Relaxed structures from a DFT study of the gas-phase abstraction Ir(MeCp)(chd) + NH2 → Ir(cyclo[C(CH2)CHCHCHCH])(chd) + NH3; chd: 1,3-cyclohexadiene

They can include metastable forms and fragments. Learned potentials proposed many of the starting structures.

The reactants' complex (12 C, 17 H, 1 Ir and 1 N atoms, doublet), relaxed in ωB97X-D3(BJ):
31
pbc="F F F"
Ir -0.08 -0.353 0.105
C 1.745 1.538 2.291
H 2.214 1.496 3.287
H 2.515 1.843 1.568
H 0.964 2.313 2.318
C 1.16 0.202 1.932
C 1.817 -0.865 1.241
H 2.827 -0.827 0.835
C 0.925 -1.983 1.177
H 1.144 -2.948 0.723
C -0.292 -1.632 1.861
H -1.146 -2.282 2.041
C -0.143 -0.273 2.297
H -0.89 0.304 2.843
C 0.045 0.013 -1.969
H 0.992 0.025 -2.515
C -0.473 1.172 -1.299
H 0.053 2.131 -1.293
C -1.671 0.889 -0.538
H -1.984 1.684 0.149
C -2.815 0.114 -1.178
H -3.369 0.769 -1.874
H -3.527 -0.177 -0.39
C -2.259 -1.125 -1.895
H -2.69 -2.046 -1.472
H -2.521 -1.121 -2.968
C -0.746 -1.174 -1.733
H -0.281 -2.114 -2.053
N 3.181 1.487 -0.929
H 2.3 0.991 -0.734
H 3.005 1.951 -1.83
